Relaxed structures from a DFT study of In on Al's site near the interface of amorphous Al2O3 on amorphous InGaZn4O7

They can include metastable forms and reference structures, such as a clean host or a free molecule. Learned potentials proposed many of the starting structures, and made any amorphous part.

A periodic cell (Al51Ga11In12O155Zn44, charge +1, net moment 1 μB), relaxed in r2SCAN:
273
Lattice="11 0 0 0 11 0 0 0 25.5228" pbc="T T T"
O 2.166 0.314 0.017
Zn 3.557 4.389 0.043
Al 3.607 1.347 0.054
Zn 0.537 1.325 0.173
O 5.506 3.895 0.174
O 8.545 7.753 0.175
Zn 2.261 6.938 0.337
Al 10.664 4.582 0.351
Zn 10.507 7.904 0.425
Zn 5.077 8.639 0.384
Ga 6.637 0.503 0.507
O 6.989 9.732 0.588
In 7.544 5.825 0.657
O 3.194 8.825 0.788
Zn 8.611 2.31 1.411
O 2.981 5.595 1.445
O 6.005 7.206 1.448
O 3.952 1.862 1.716
O 10.415 1.556 1.823
O 6.873 1.365 2.118
O 7.75 3.991 2.057
O 10.832 4.475 2.149
O 0.856 7.606 2.094
In 7.743 8.464 2.119
In 5.698 3.192 2.26
Zn 4.452 6.511 2.375
Zn 1.337 5.711 2.567
O 8.689 6.619 2.586
Zn 2.352 8.88 2.609
Zn 10.718 10.893 2.766
O 9.54 9.368 2.959
Ga 3.045 0.944 3.054
O 1.67 10.664 3.055
Zn 0.315 2.769 3.157
O 4.854 4.864 3.321
Zn 10.464 7.666 3.508
In 8.933 4.817 3.626
O 3.801 7.909 3.618
O 6.961 9.614 3.663
Zn 6.311 0.621 3.841
O 2.141 2.417 3.807
O 4.396 10.975 3.844
O 5.506 2.489 4.368
O 1.943 5.479 4.44
Zn 5.275 8.943 4.42
In 3.397 3.848 4.643
Ga 8.667 10.025 4.599
O 10.18 3.356 4.71
O 10.295 0.175 4.78
Zn 5.724 5.752 4.818
O 0.926 8.373 4.844
O 9.936 6.309 5.04
Zn 2.611 7.319 5.066
Zn 1.049 10.327 5.153
O 7.547 5.013 5.26
O 7.706 0.466 5.366
O 6.33 7.381 5.576
Zn 4.304 0.509 5.717
In 0.365 4.828 5.726
O 8.898 8.65 5.808
Zn 9.438 1.581 5.902
Ga 8.113 6.859 5.898
In 6.451 3.233 6.137
O 4.644 4.632 6.071
O 2.45 0.223 6.181
O 5.147 9.775 6.182
O 1.829 3.575 6.612
In 10.741 7.962 6.573
O 3.312 7.787 6.817
Zn 6.694 10.811 6.918
O 5.418 1.456 7.038
Zn 1.514 1.646 6.975
O 8.195 2.479 7.141
Zn 5.372 8.206 7.262
O 0.584 6.182 7.395
O 0.736 9.52 7.453
Zn 2.742 9.609 7.466
O 10.695 1.497 7.554
O 8.704 6.863 7.717
Zn 4.684 5.108 7.929
Zn 2.365 6.787 8.15
O 6.266 4.054 8.181
O 6.75 9.546 8.408
Zn 9.719 2.883 8.544
Ga 1.967 3.827 8.471
O 5.581 6.748 8.498
Zn 4.235 1.203 8.567
Zn 0.028 10.868 8.628
O 2.542 2.11 8.844
Zn 7.003 2.362 8.772
Zn 7.295 5.638 8.835
Zn 10.213 5.735 8.87
O 3.859 10.313 8.908
O 3.109 5.135 9.045
In 8.41 8.481 9.174
O 0.363 4.011 9.325
O 8.774 4.49 9.338
O 2.282 7.832 9.709
O 9.486 10.191 9.669
O 5.704 1.416 9.907
Zn 5.706 10.236 10.043
O 8.558 2.077 10.065
O 10.313 7.223 10.126
O 1.152 10.985 10.244
O 7.492 7.069 10.408
Zn 5.505 7.251 10.372
In 2.835 9.615 10.691
Ga 8.542 0.409 10.816
Ga 0.986 7.317 10.875
In 2.139 1.712 10.956
Ga 8.398 3.719 11.108
Zn 3.476 5.112 11.101
O 4.777 8.849 11.167
O 6.574 3.949 11.323
Zn 0.349 4.375 11.294
O 7.159 10.387 11.338
Ga 5.397 2.508 11.357
O 3.685 3.197 11.387
Zn 10.766 10.024 11.407
O 1.655 5.774 11.742
O 3.499 0.324 11.776
O 9.589 4.985 11.829
Zn 8.918 6.962 11.758
O 4.888 6.161 11.939
O 1.147 8.783 11.976
O 0.7 2.673 12.127
O 9.747 0.451 12.193
O 9.391 8.685 12.594
Zn 6.412 5.308 12.791
O 8.44 2.683 12.864
Zn 4.861 7.954 12.937
Zn 7.768 9.648 13.034
O 5.631 1.672 13.094
Ga 10.169 2.029 13.124
Al 4.15 0.546 13.372
O 7.959 6.259 13.596
Zn 10.997 8.627 13.675
Zn 9.629 5.309 13.81
O 3.134 7.806 13.754
In 2.085 6.104 13.899
Ga 7.127 2.436 14.123
O 6.396 8.404 14.085
Zn 1.572 2.618 14.171
Zn 4.366 3.162 14.156
O 3.186 1.594 14.294
O 2.761 4.234 14.265
O 0.068 6.754 14.28
O 4.294 10.065 14.336
O 0.152 1.274 14.429
O 10.516 3.764 14.392
O 6.187 4.077 14.351
O 7.221 10.729 14.594
O 1.235 9.686 14.78
Al 2.887 9.062 14.935
Al 7.547 7.335 14.981
Al 5.819 9.829 15.267
Al 0.345 0.011 15.556
O 7.811 1.935 15.778
O 8.987 7.833 15.887
O 9.699 10.422 15.945
Al 8.139 0.226 15.991
O 4.274 5.668 15.977
Al 10.742 3.781 16.121
Al 5.867 4.796 16.069
O 1.786 5.987 16.111
Al 0.164 6.725 16.096
O 4.594 3.232 16.194
Al 2.939 4.375 16.182
O 6.714 6.411 16.194
O 1.462 3.225 16.289
O 5.338 0.184 16.577
O 10.085 5.423 16.611
O 3.149 8.472 16.558
O 6.38 8.931 16.694
O 7.377 4.194 16.994
Al 9.699 8.98 16.985
O 0.89 0.516 17.069
O 0.312 8.228 17.067
Al 4.833 1.782 17.159
O 9.831 2.885 17.268
Al 3.445 6.457 17.399
Al 1.587 1.977 17.568
Al 7.945 2.565 17.551
Al 8.555 5.369 17.578
O 7.738 0.043 17.733
Al 6.382 7.463 17.772
Al 1.913 8.681 17.82
O 3.266 1.532 17.962
O 3.067 4.69 17.961
Al 6.084 10.257 17.991
O 6.165 2.353 18.234
O 4.987 6.544 18.406
O 7.747 6.608 18.555
O 2.401 7.218 18.621
O 9.462 9.45 18.683
O 2.208 10.043 18.86
O 1.072 2.925 18.962
O 8.767 1.921 19.125
Al 10.18 3.085 19.133
O 9.151 4.59 19.129
O 5.94 8.819 19.067
O 5.087 0.15 19.338
Al 8.931 0.159 19.257
Al 3.322 0.345 19.278
Al 2.494 4.173 19.52
Al 5.734 3.106 19.749
O 3.932 3.094 20.132
O 6.431 4.707 20.069
O 1.111 5.299 20.071
Al 5.161 5.941 20.062
Al 9.981 8.517 20.074
Al 8.143 5.642 20.167
O 0.706 8.413 20.163
O 10.666 0.264 20.279
Al 1.996 6.97 20.331
Al 1.17 10.146 20.438
O 9.294 7.014 20.471
O 3.546 5.577 20.638
Al 5.015 8.65 20.571
O 7.743 10.803 20.567
O 2.437 0.425 20.813
Al 6.097 0.348 20.879
O 10.504 3.044 20.974
O 3.285 8.343 20.983
O 5.908 2.074 21.175
O 5.829 7.161 21.183
Al 0.542 4.382 21.436
Al 10.729 1.439 21.686
O 9.514 9.197 21.663
O 5.279 9.987 21.669
Al 4.259 2.623 21.869
O 8.349 5.56 22.039
O 2.155 3.774 22.056
O 1.809 6.642 22.146
Al 9.008 7.306 22.2
Al 8.39 10.486 22.241
O 0.942 10.066 22.378
O 9.218 1.13 22.535
Al 3.264 5.34 22.512
Al 2.337 0.319 22.6
O 3.95 1.147 22.797
O 4.691 4.085 22.83
Al 2.948 8.075 22.753
O 6.82 0.321 23.009
O 1.052 1.614 22.961
O 10.766 4.83 22.981
O 7.608 7.951 23.005
Al 5.951 7.225 23.08
O 4.188 6.835 23.166
Al 8.938 4.587 23.346
O 10.41 7.499 23.297
O 7.534 3.387 23.404
Al 10.598 9.317 23.384
Al 5.053 10.565 23.398
O 3.243 9.847 23.506
Al 7.88 1.667 23.551
Al 0.793 6.361 23.664
Al 1.629 3.268 23.783
O 8.948 9.951 23.913
Al 6.024 4.225 24.003
O 2.267 5.098 24.105
O 5.737 8.87 24.105
O 6.511 5.891 24.216
O 1.912 7.871 24.232
Al 7.681 8.891 24.558
O 3.001 2.735 24.775
Al 2.106 9.568 25.024
O 5.035 0.41 25.101
O 0.375 3.163 25.114
O 9.055 4.737 25.134
O 0.281 9.551 25.103
O 8.006 1.482 25.278
O 0.331 6.147 25.442

A periodic cell (Al51Ga11In12O155Zn44, charge +2), relaxed in r2SCAN:
273
Lattice="11 0 0 0 11 0 0 0 25.5228" pbc="T T T"
O 2.17 0.315 0.027
Zn 3.559 4.388 0.044
Al 3.61 1.348 0.055
Zn 0.54 1.328 0.17
O 5.509 3.902 0.175
O 8.547 7.755 0.181
Zn 2.276 6.933 0.324
Al 10.666 4.584 0.352
Zn 10.512 7.905 0.418
Zn 5.081 8.643 0.386
Ga 6.641 0.505 0.502
O 6.99 9.733 0.592
In 7.542 5.828 0.651
O 3.198 8.823 0.787
Zn 8.613 2.318 1.401
O 2.985 5.596 1.448
O 6.011 7.209 1.459
O 3.956 1.865 1.718
O 10.417 1.561 1.824
O 6.879 1.368 2.113
O 7.751 4.002 2.054
O 0.854 7.612 2.096
In 7.745 8.471 2.121
O 10.83 4.48 2.153
In 5.703 3.194 2.255
Zn 4.455 6.508 2.377
Zn 1.336 5.719 2.561
O 8.701 6.636 2.607
Zn 2.354 8.879 2.602
Zn 10.715 10.898 2.758
O 9.538 9.378 2.972
Ga 3.045 0.948 3.05
O 1.671 10.666 3.058
Zn 0.313 2.774 3.157
O 4.851 4.857 3.329
Zn 10.458 7.661 3.499
In 8.934 4.82 3.623
O 3.804 7.91 3.62
O 6.963 9.63 3.674
Zn 6.32 0.621 3.834
O 2.14 2.416 3.813
O 4.398 10.98 3.849
O 5.539 2.475 4.362
O 1.935 5.488 4.444
Zn 5.276 8.942 4.416
In 3.381 3.86 4.641
Ga 8.678 10.023 4.61
O 10.175 3.356 4.716
O 10.301 0.18 4.787
Zn 5.724 5.751 4.819
O 0.928 8.38 4.842
O 9.933 6.318 5.056
Zn 2.611 7.324 5.064
Zn 1.068 10.335 5.125
O 7.546 5.014 5.26
O 7.717 0.471 5.376
O 6.33 7.381 5.577
Zn 4.307 0.513 5.716
In 0.359 4.831 5.73
O 8.893 8.66 5.836
Zn 9.44 1.578 5.905
Ga 8.117 6.858 5.9
In 6.457 3.233 6.13
O 4.648 4.615 6.069
O 2.453 0.219 6.184
O 5.147 9.774 6.182
O 1.824 3.573 6.611
In 10.75 7.968 6.565
O 3.316 7.788 6.822
Zn 6.694 10.805 6.917
O 5.421 1.452 7.042
Zn 1.508 1.644 6.964
O 8.199 2.476 7.144
Zn 5.37 8.199 7.259
O 0.583 6.185 7.401
O 0.745 9.503 7.482
Zn 2.74 9.608 7.468
O 10.691 1.492 7.553
O 8.689 6.848 7.725
Zn 4.682 5.096 7.926
O 6.271 4.048 8.18
Zn 2.364 6.787 8.152
O 6.735 9.54 8.409
Zn 9.721 2.882 8.55
Ga 1.963 3.822 8.469
O 5.578 6.739 8.495
Zn 4.229 1.203 8.566
Zn 0.024 10.863 8.625
O 2.533 2.101 8.844
Zn 6.997 2.352 8.768
Zn 7.292 5.632 8.834
Zn 10.21 5.735 8.865
O 3.854 10.312 8.918
O 3.108 5.127 9.042
In 8.401 8.472 9.163
O 0.358 4.007 9.321
O 8.772 4.489 9.346
O 2.298 7.813 9.727
O 9.478 10.181 9.664
O 5.699 1.41 9.909
Zn 5.696 10.231 10.042
O 8.552 2.072 10.062
O 10.309 7.215 10.135
O 1.138 10.975 10.253
O 7.486 7.066 10.409
Zn 5.497 7.244 10.369
In 2.828 9.607 10.698
Ga 8.532 0.401 10.8
Ga 0.985 7.305 10.875
In 2.134 1.706 10.955
Ga 8.391 3.711 11.111
Zn 3.475 5.107 11.094
O 4.778 8.846 11.167
O 6.57 3.94 11.33
Zn 0.342 4.367 11.289
O 7.151 10.378 11.331
Ga 5.389 2.502 11.361
O 3.678 3.192 11.389
Zn 10.752 10.006 11.401
O 1.652 5.761 11.743
O 3.484 0.315 11.785
O 9.585 4.975 11.834
Zn 8.914 6.955 11.753
O 4.886 6.158 11.937
O 1.139 8.775 11.976
O 0.69 2.663 12.121
O 9.728 0.431 12.188
O 9.392 8.682 12.597
Zn 6.41 5.303 12.792
O 8.442 2.676 12.869
Zn 4.865 7.95 12.938
Zn 7.77 9.655 13.031
O 5.616 1.669 13.103
Ga 10.166 2.007 13.11
Al 4.133 0.542 13.381
O 7.962 6.253 13.596
Zn 0.001 8.626 13.68
Zn 9.631 5.296 13.812
O 3.137 7.799 13.754
In 2.079 6.099 13.888
Ga 7.125 2.423 14.125
O 6.401 8.413 14.078
Zn 1.555 2.629 14.173
Zn 4.368 3.157 14.16
O 3.169 1.601 14.299
O 2.76 4.229 14.265
O 0.065 6.753 14.277
O 4.288 10.064 14.349
O 0.162 1.256 14.411
O 10.542 3.76 14.393
O 6.185 4.069 14.353
O 7.223 10.741 14.588
O 1.243 9.677 14.792
Al 2.892 9.047 14.944
Al 7.545 7.337 14.975
Al 5.824 9.838 15.267
Al 0.347 0.004 15.555
O 7.818 1.939 15.779
O 8.985 7.823 15.889
O 9.699 10.414 15.936
Al 8.142 0.228 15.992
O 4.271 5.67 15.97
Al 10.749 3.784 16.128
Al 5.866 4.793 16.07
O 1.778 5.976 16.101
Al 0.158 6.727 16.093
O 4.588 3.237 16.201
Al 2.931 4.377 16.178
O 6.682 6.423 16.177
O 1.466 3.22 16.29
O 5.343 0.189 16.576
O 10.089 5.421 16.61
O 3.146 8.437 16.566
O 6.393 8.939 16.69
O 7.384 4.205 16.989
Al 9.692 8.976 16.987
O 0.873 0.527 17.072
O 0.308 8.226 17.065
Al 4.836 1.783 17.165
O 9.833 2.892 17.273
Al 3.446 6.486 17.384
Al 1.592 1.98 17.578
Al 7.947 2.567 17.551
Al 8.574 5.36 17.592
O 7.742 0.05 17.732
Al 6.381 7.467 17.767
Al 1.902 8.672 17.832
O 3.267 1.529 17.961
O 3.054 4.704 17.956
Al 6.09 10.262 17.993
O 6.17 2.365 18.229
O 4.988 6.535 18.395
O 7.752 6.611 18.537
O 2.398 7.211 18.624
O 9.461 9.455 18.681
O 2.206 10.052 18.845
O 1.078 2.936 18.963
O 8.766 1.927 19.125
Al 10.182 3.087 19.143
O 9.156 4.593 19.139
O 5.924 8.816 19.056
O 5.097 0.158 19.337
Al 8.935 0.165 19.26
Al 3.33 0.343 19.279
Al 2.501 4.183 19.537
Al 5.744 3.111 19.751
O 3.941 3.101 20.125
O 6.436 4.714 20.065
O 1.109 5.304 20.073
Al 5.161 5.945 20.06
O 0.706 8.418 20.148
Al 9.978 8.524 20.073
Al 8.14 5.646 20.173
O 10.668 0.27 20.274
Al 1.992 6.973 20.334
Al 1.168 10.151 20.437
O 9.28 7.025 20.466
O 3.546 5.578 20.633
Al 5.012 8.653 20.571
O 7.744 10.802 20.565
O 2.44 0.424 20.808
Al 6.103 0.353 20.891
O 10.509 3.044 20.976
O 3.281 8.347 20.978
O 5.913 2.081 21.175
O 5.83 7.165 21.178
Al 0.543 4.386 21.439
Al 10.732 1.439 21.689
O 9.52 9.201 21.665
O 5.276 9.989 21.668
Al 4.263 2.629 21.867
O 8.355 5.563 22.04
O 2.16 3.778 22.051
O 1.809 6.645 22.146
Al 9.008 7.31 22.201
Al 8.392 10.486 22.242
O 0.943 10.069 22.372
O 9.219 1.131 22.533
Al 3.267 5.345 22.514
Al 2.341 0.321 22.597
O 3.954 1.15 22.79
O 4.694 4.092 22.826
Al 2.947 8.082 22.751
O 6.819 0.326 22.999
O 1.057 1.616 22.96
O 10.769 4.831 22.984
O 7.608 7.956 23.003
Al 5.952 7.231 23.079
O 4.189 6.843 23.16
Al 8.941 4.589 23.348
O 10.411 7.502 23.298
O 7.536 3.392 23.403
Al 10.6 9.322 23.383
Al 5.053 10.567 23.398
Al 7.88 1.671 23.546
O 3.242 9.852 23.506
Al 0.793 6.363 23.665
Al 1.633 3.27 23.783
O 8.947 9.954 23.914
Al 6.026 4.23 24.001
O 2.272 5.101 24.105
O 5.739 8.874 24.107
O 6.51 5.897 24.216
O 1.913 7.875 24.231
Al 7.683 8.892 24.559
O 3.006 2.735 24.773
Al 2.108 9.571 25.026
O 5.038 0.413 25.099
O 0.381 3.166 25.116
O 9.057 4.741 25.136
O 0.282 9.556 25.102
O 8.008 1.485 25.272
O 0.337 6.148 25.445

A periodic cell (Al51Ga11In12O155Zn44, charge -1, net moment 1 μB), relaxed in r2SCAN:
273
Lattice="11 0 0 0 11 0 0 0 25.5228" pbc="T T T"
Al 3.613 1.348 0.029
Zn 3.549 4.388 0.051
Zn 0.542 1.324 0.204
O 5.499 3.88 0.164
O 8.548 7.743 0.166
Al 10.665 4.567 0.346
Zn 2.214 6.979 0.406
Zn 5.072 8.628 0.396
Ga 6.631 0.489 0.522
Zn 10.495 7.889 0.462
O 6.995 9.72 0.586
In 7.545 5.799 0.679
O 3.192 8.849 0.79
Zn 8.607 2.287 1.434
O 2.976 5.592 1.434
O 5.992 7.192 1.426
O 3.942 1.854 1.687
O 10.408 1.528 1.814
O 7.733 3.962 2.05
O 6.866 1.351 2.123
O 10.836 4.45 2.131
O 0.87 7.583 2.075
In 7.736 8.434 2.131
In 5.68 3.174 2.281
Zn 4.452 6.496 2.386
O 8.662 6.566 2.536
Zn 1.341 5.665 2.584
Zn 2.356 8.886 2.643
Zn 10.718 10.871 2.794
Ga 3.048 0.936 3.049
O 9.54 9.331 2.956
O 1.67 10.67 3.001
Zn 0.319 2.747 3.16
O 4.851 4.852 3.32
Zn 10.491 7.659 3.519
In 8.927 4.789 3.624
O 3.799 7.899 3.606
O 6.961 9.577 3.664
O 2.149 2.414 3.783
O 4.412 10.956 3.793
Zn 6.329 0.602 3.852
O 5.474 2.475 4.392
O 1.936 5.454 4.442
Zn 5.25 8.962 4.435
Ga 8.661 10.002 4.616
O 10.175 3.33 4.692
In 3.402 3.823 4.686
O 10.292 0.147 4.779
Zn 5.735 5.744 4.814
O 0.943 8.376 4.81
O 9.936 6.31 5.005
Zn 2.609 7.276 5.053
Zn 1.035 10.325 5.221
O 7.554 4.994 5.259
O 7.688 0.437 5.358
O 6.36 7.381 5.54
Zn 4.344 0.571 5.664
In 0.352 4.802 5.739
O 8.92 8.644 5.845
Zn 9.447 1.588 5.888
Ga 8.134 6.845 5.889
O 2.49 0.263 6.129
O 4.664 4.651 6.08
In 6.466 3.235 6.171
O 5.071 9.775 6.203
O 1.868 3.572 6.612
In 10.786 7.965 6.568
O 3.3 7.734 6.786
Zn 6.667 10.793 6.913
O 5.439 1.461 7.043
Zn 1.538 1.644 6.975
O 8.224 2.477 7.147
Zn 5.384 8.145 7.217
O 0.58 6.176 7.399
O 0.818 9.544 7.386
Zn 2.899 9.621 7.352
O 10.729 1.481 7.561
O 8.691 6.81 7.713
Zn 4.689 5.112 7.944
Zn 2.374 6.785 8.147
O 6.248 4.027 8.218
O 6.787 9.592 8.421
Zn 9.723 2.871 8.521
Ga 1.981 3.825 8.475
O 5.583 6.751 8.52
Zn 4.26 1.206 8.559
Zn 0.073 10.844 8.596
Zn 7.024 2.341 8.773
Zn 7.293 5.613 8.826
O 2.568 2.112 8.859
Zn 10.212 5.715 8.858
O 3.869 10.323 8.906
O 3.113 5.128 9.074
In 8.388 8.455 9.109
O 0.379 3.993 9.335
O 8.783 4.468 9.363
O 9.516 10.14 9.645
O 2.311 7.795 9.729
O 5.717 1.406 9.923
Zn 5.712 10.224 10.033
O 8.594 2.05 10.094
O 10.347 7.19 10.135
O 1.157 10.964 10.245
O 7.51 7.075 10.418
Zn 5.523 7.258 10.375
In 2.847 9.607 10.655
Ga 8.544 0.351 10.764
In 2.157 1.695 10.941
Ga 1.017 7.274 10.884
Ga 8.429 3.707 11.108
Zn 3.502 5.103 11.098
O 4.772 8.842 11.179
Zn 0.349 4.356 11.29
Zn 10.762 9.924 11.322
Ga 5.412 2.494 11.363
O 3.702 3.187 11.434
O 6.614 3.911 11.389
O 7.15 10.396 11.36
Zn 8.949 6.954 11.727
O 3.504 0.312 11.774
O 1.669 5.737 11.775
O 9.602 4.982 11.853
O 4.906 6.146 11.96
O 1.163 8.75 11.978
O 0.685 2.63 12.113
O 9.739 0.333 12.172
O 9.392 8.647 12.613
Zn 6.439 5.313 12.799
O 8.522 2.688 12.928
Zn 4.846 7.942 12.929
Ga 10.186 1.88 13.024
Zn 7.776 9.633 13.023
O 5.631 1.674 13.133
Al 4.122 0.564 13.373
O 7.975 6.247 13.635
Zn 0.012 8.666 13.663
Zn 9.659 5.336 13.817
O 3.136 7.804 13.793
In 2.069 6.103 13.909
Ga 7.155 2.434 14.129
Zn 1.524 2.716 14.148
Zn 4.371 3.155 14.131
O 6.382 8.399 14.094
O 3.121 1.623 14.251
O 2.812 4.266 14.299
O 0.102 6.832 14.339
O 4.288 10.095 14.347
O 10.762 3.979 14.44
O 6.215 4.07 14.367
O 0.07 1.375 14.494
O 7.238 10.709 14.611
O 1.244 9.761 14.752
Al 2.879 9.095 14.929
Al 7.547 7.345 14.986
Al 5.814 9.825 15.259
Al 0.352 0.066 15.555
O 7.817 1.928 15.805
O 8.94 7.89 15.923
Al 8.142 0.218 16.005
O 4.313 5.666 16.021
O 9.722 10.456 15.971
Al 5.898 4.798 16.064
Al 0.227 6.75 16.131
O 4.613 3.22 16.193
Al 10.829 3.868 16.164
Al 2.995 4.36 16.2
O 1.832 5.995 16.162
O 6.739 6.414 16.217
O 1.52 3.237 16.334
O 5.354 0.196 16.583
O 3.144 8.53 16.556
O 10.126 5.492 16.69
O 6.306 8.919 16.703
O 7.405 4.21 16.996
Al 9.715 9.005 16.99
O 0.921 0.527 17.075
O 0.331 8.265 17.073
Al 4.86 1.786 17.17
O 9.868 2.949 17.259
Al 3.444 6.439 17.422
Al 7.983 2.595 17.536
Al 1.621 1.983 17.586
Al 8.569 5.396 17.593
O 7.743 10.986 17.741
Al 6.382 7.463 17.779
Al 1.933 8.709 17.822
O 3.296 1.533 17.985
O 3.103 4.679 17.995
Al 6.078 10.245 17.991
O 6.197 2.359 18.239
O 4.984 6.566 18.434
O 7.74 6.609 18.584
O 2.404 7.236 18.623
O 9.494 9.448 18.698
O 2.217 10.055 18.884
O 1.093 2.917 18.987
O 8.809 1.901 19.075
Al 10.199 3.092 19.126
O 9.141 4.58 19.144
O 5.972 8.822 19.09
Al 8.941 0.143 19.25
Al 3.339 0.349 19.302
O 5.102 0.149 19.351
Al 2.512 4.169 19.554
Al 5.747 3.097 19.754
O 3.95 3.075 20.149
O 6.432 4.699 20.076
O 1.111 5.309 20.064
Al 5.166 5.934 20.071
Al 10 8.509 20.085
Al 8.143 5.643 20.179
O 0.723 8.417 20.185
O 10.68 0.267 20.291
Al 2.002 6.976 20.334
O 9.319 7.002 20.477
Al 1.179 10.152 20.459
O 3.551 5.564 20.64
Al 5.033 8.636 20.578
O 7.765 10.811 20.572
O 2.455 0.419 20.837
Al 6.117 0.336 20.893
O 10.495 3.05 20.968
O 3.305 8.328 20.986
O 5.934 2.065 21.179
O 5.844 7.146 21.191
Al 0.533 4.394 21.429
Al 10.734 1.448 21.686
O 9.52 9.192 21.664
O 5.295 9.973 21.672
Al 4.29 2.606 21.879
O 2.147 3.782 22.03
O 8.344 5.561 22.041
O 1.817 6.641 22.145
Al 9.018 7.304 22.206
Al 8.408 10.485 22.247
O 0.945 10.069 22.398
O 9.227 1.133 22.543
Al 3.264 5.328 22.513
Al 2.342 0.317 22.627
O 3.969 1.133 22.8
O 4.699 4.077 22.822
Al 2.964 8.059 22.761
O 1.061 1.625 22.938
O 6.832 0.312 22.998
O 10.757 4.833 22.97
O 7.616 7.952 23.004
Al 5.963 7.212 23.09
O 4.2 6.816 23.161
Al 8.931 4.586 23.349
O 10.425 7.495 23.289
O 7.533 3.378 23.395
Al 10.608 9.307 23.405
Al 5.063 10.541 23.403
O 3.257 9.825 23.493
Al 7.883 1.661 23.561
Al 0.808 6.356 23.674
Al 1.632 3.267 23.771
O 8.957 9.947 23.915
Al 6.024 4.217 24.009
O 2.26 5.084 24.088
O 5.74 8.854 24.107
O 6.528 5.877 24.208
O 1.93 7.853 24.24
Al 7.689 8.883 24.568
O 3.018 2.74 24.744
Al 2.11 9.559 25.019
O 5.04 0.396 25.091
O 0.383 3.155 25.099
O 9.055 4.722 25.127
O 0.287 9.524 25.113
O 7.995 1.472 25.281
O 2.164 0.326 25.441
O 0.323 6.136 25.432
